Relaxed structures: P4/mmm TiAl(101) on Pnma ThS2(001)

7 cells of TiAl(101) on 3 of ThS2(001), with [12-1] along [100]; the film is strained by −0.6% and −3.0% in the plane and +0.7% along its normal. The learned potential PET-MAD placed the film on the substrate, for up to three pairs of terminations. DFT then relaxed up to 6 Å on each side of the interface, with the rest of the substrate held and the rest of the film rigid, and the same atoms of each slab alone.

The interface (35 Al, 72 S, 36 Th and 35 Ti atoms), relaxed in r2SCAN+rVV10:
178
Lattice="0 7.2693 0 -12.856 0 0 0 0 50.4" pbc="T T F"
S -11.787 3.367 7.26
S -7.502 3.367 7.26
S -3.216 3.367 7.26
S -9.645 6.24 7.982
S -5.36 6.24 7.982
S -1.075 6.24 7.982
Th -9.647 1.849 8.108
Th -5.362 1.849 8.108
Th -1.076 1.849 8.108
S -11.786 0.915 9.567
S -7.501 0.915 9.567
S -3.215 0.915 9.567
Th -11.793 5.428 9.66
Th -7.507 5.428 9.66
Th -3.222 5.428 9.66
S -9.645 3.477 10.31
S -5.36 3.477 10.31
S -1.074 3.477 10.31
S -9.643 7.063 11.746
S -5.357 7.063 11.746
S -1.072 7.063 11.746
Th -11.785 1.782 12.193
Th -7.499 1.782 12.193
Th -3.214 1.782 12.193
S -11.785 4.651 12.524
S -7.499 4.651 12.524
S -3.214 4.651 12.524
S -9.642 2.619 13.732
S -5.357 2.619 13.732
S -1.071 2.619 13.732
Th -9.642 5.446 14.15
Th -5.357 5.446 14.15
Th -1.071 5.446 14.15
S -11.785 0.209 14.556
S -7.499 0.209 14.556
S -3.214 0.209 14.556
S -11.785 3.844 16.012
S -7.499 3.844 16.012
S -3.214 3.844 16.012
Th -9.642 1.812 16.418
Th -5.357 1.812 16.418
Th -1.071 1.812 16.418
S -9.642 6.253 16.836
S -5.357 6.253 16.836
S -1.071 6.253 16.836
S -11.785 1.016 18.044
S -7.499 1.016 18.044
S -3.214 1.016 18.044
Th -11.785 5.458 18.462
Th -7.499 5.458 18.462
Th -3.214 5.458 18.462
S -9.642 3.425 18.868
S -5.357 3.425 18.868
S -1.071 3.425 18.868
S -9.642 7.06 20.324
S -5.357 7.06 20.324
S -1.071 7.06 20.324
Th -11.785 1.823 20.73
Th -7.499 1.823 20.73
Th -3.214 1.823 20.73
S -11.785 4.651 21.148
S -7.499 4.651 21.148
S -3.214 4.651 21.148
S -9.642 2.619 22.356
S -5.357 2.619 22.356
S -1.071 2.619 22.356
Th -9.642 5.446 22.774
Th -5.357 5.446 22.774
Th -1.071 5.446 22.774
S -11.785 0.209 23.18
S -7.499 0.209 23.18
S -3.214 0.209 23.18
S -11.785 3.844 24.636
S -7.499 3.844 24.636
S -3.214 3.844 24.636
Th -9.642 1.812 25.042
Th -5.357 1.812 25.042
Th -1.071 1.812 25.042
S -9.642 6.253 25.46
S -5.357 6.253 25.46
S -1.071 6.253 25.46
S -11.785 1.016 26.668
S -7.499 1.016 26.668
S -3.214 1.016 26.668
Th -3.221 5.417 27.04
Th -11.784 5.452 27.043
Th -7.51 5.451 26.996
S -9.629 3.413 27.522
S -5.356 3.436 27.473
S -1.122 3.419 27.514
S -5.309 0.087 28.92
S -9.637 7.113 28.859
S -0.976 7.18 28.931
Th -3.025 1.831 29.411
Th -7.487 1.918 29.35
Th -11.671 1.798 29.464
S -7.403 4.66 29.635
S -11.871 4.562 29.683
S -3.303 4.564 29.764
Th -9.64 5.338 31.089
S -9.53 2.574 31.184
Th -1.135 5.521 31.235
Th -5.404 5.737 31.173
S -0.918 2.584 31.454
S -3.253 0.209 31.701
S -7.72 0.191 31.753
S -5.75 2.914 31.819
S -11.518 7.214 31.928
Ti -7.763 2.406 33.268
Ti -2.131 1.421 33.562
Ti -9.544 0.369 33.722
Al -4.852 1.934 33.844
Al -10.443 3.074 33.791
Ti -0.338 3.509 33.831
Al -3.091 4.063 33.828
Al -12.285 0.962 33.937
Al -6.666 7.049 33.88
Ti -5.888 4.461 33.98
Al -8.597 5.003 33.989
Ti -11.347 5.614 33.965
Ti -3.971 6.613 33.956
Al -1.233 6.088 34.112
Ti -6.446 1.506 36.017
Al -9.197 2.034 36.044
Al -3.681 0.985 36.146
Al -1.871 3.05 36.112
Ti -8.266 6.66 36.113
Ti -0.923 0.47 36.175
Ti -11.936 2.545 36.169
Ti -4.636 3.57 36.201
Al -7.395 4.06 36.177
Al -0.028 5.118 36.214
Al -5.534 6.167 36.209
Al -11.018 7.231 36.163
Ti -10.165 4.627 36.278
Ti -2.778 5.632 36.265
Ti -5.244 0.507 38.491
Al -7.999 1.026 38.491
Ti -10.754 1.546 38.491
Al -0.653 2.065 38.491
Ti -3.408 2.584 38.491
Al -6.163 3.103 38.491
Ti -8.918 3.623 38.491
Al -11.672 4.142 38.491
Ti -1.571 4.661 38.491
Al -4.326 5.18 38.491
Ti -7.081 5.7 38.491
Al -9.836 6.219 38.491
Ti -12.591 6.738 38.491
Al -2.49 7.257 38.491
Al -6.778 0.023 40.818
Ti -9.537 0.537 40.792
Al -12.288 1.061 40.818
Ti -2.191 1.575 40.792
Al -4.942 2.1 40.818
Ti -7.701 2.614 40.792
Al -10.451 3.138 40.818
Ti -0.354 3.652 40.792
Al -3.105 4.176 40.818
Ti -5.864 4.691 40.792
Al -8.615 5.215 40.818
Ti -11.374 5.729 40.792
Al -1.269 6.253 40.818
Ti -4.027 6.768 40.792
Ti -0.967 0.582 43.092
Ti -6.476 1.62 43.092
Ti -11.986 2.659 43.092
Ti -4.64 3.697 43.092
Ti -10.149 4.736 43.092
Ti -2.803 5.774 43.092
Ti -8.313 6.813 43.092
Al -11.083 0.063 43.22
Al -3.737 1.101 43.22
Al -9.247 2.14 43.22
Al -1.901 3.178 43.22
Al -7.41 4.217 43.22
Al -0.064 5.255 43.22
Al -5.574 6.294 43.22

The strained slab of P4/mmm TiAl(101) alone (35 Al and 35 Ti atoms), relaxed in r2SCAN+rVV10:
70
Lattice="0 7.2693 0 -12.856 0 0 0 0 23.04" pbc="T T F"
Al -12.227 0.969 6.798
Al -4.881 2.007 6.798
Al -10.391 3.046 6.798
Al -3.044 4.084 6.798
Al -8.554 5.122 6.798
Al -1.208 6.161 6.798
Al -6.717 7.199 6.798
Ti -9.489 0.457 6.959
Ti -2.143 1.495 6.959
Ti -7.652 2.534 6.959
Ti -0.306 3.572 6.959
Ti -5.816 4.611 6.959
Ti -11.326 5.649 6.959
Ti -3.979 6.688 6.959
Ti -0.924 0.489 9.208
Al -3.687 1.016 9.2
Ti -6.433 1.528 9.208
Al -9.196 2.054 9.2
Ti -11.943 2.566 9.208
Al -1.85 3.092 9.2
Ti -4.597 3.605 9.208
Al -7.36 4.131 9.2
Ti -10.107 4.643 9.208
Al -0.013 5.169 9.2
Ti -2.76 5.682 9.208
Al -5.523 6.208 9.2
Ti -8.27 6.72 9.208
Al -11.033 7.246 9.2
Al -2.47 0.019 11.52
Ti -5.225 0.538 11.52
Al -7.98 1.057 11.52
Ti -10.735 1.577 11.52
Al -0.634 2.096 11.52
Ti -3.389 2.615 11.52
Al -6.144 3.134 11.52
Ti -8.898 3.654 11.52
Al -11.653 4.173 11.52
Ti -1.552 4.692 11.52
Al -4.307 5.211 11.52
Ti -7.062 5.731 11.52
Al -9.817 6.25 11.52
Ti -12.572 6.769 11.52
Al -6.759 0.054 13.847
Ti -9.518 0.568 13.821
Al -12.269 1.092 13.847
Ti -2.172 1.606 13.821
Al -4.923 2.131 13.847
Ti -7.681 2.645 13.821
Al -10.432 3.169 13.847
Ti -0.335 3.683 13.821
Al -3.086 4.207 13.847
Ti -5.845 4.722 13.821
Al -8.596 5.246 13.847
Ti -11.355 5.76 13.821
Al -1.25 6.284 13.847
Ti -4.008 6.798 13.821
Ti -0.948 0.613 16.121
Ti -6.457 1.651 16.121
Ti -11.967 2.69 16.121
Ti -4.621 3.728 16.121
Ti -10.13 4.767 16.121
Ti -2.784 5.805 16.121
Ti -8.294 6.843 16.121
Al -11.064 0.094 16.249
Al -3.718 1.132 16.249
Al -9.227 2.171 16.249
Al -1.881 3.209 16.249
Al -7.391 4.248 16.249
Al -0.045 5.286 16.249
Al -5.554 6.324 16.249
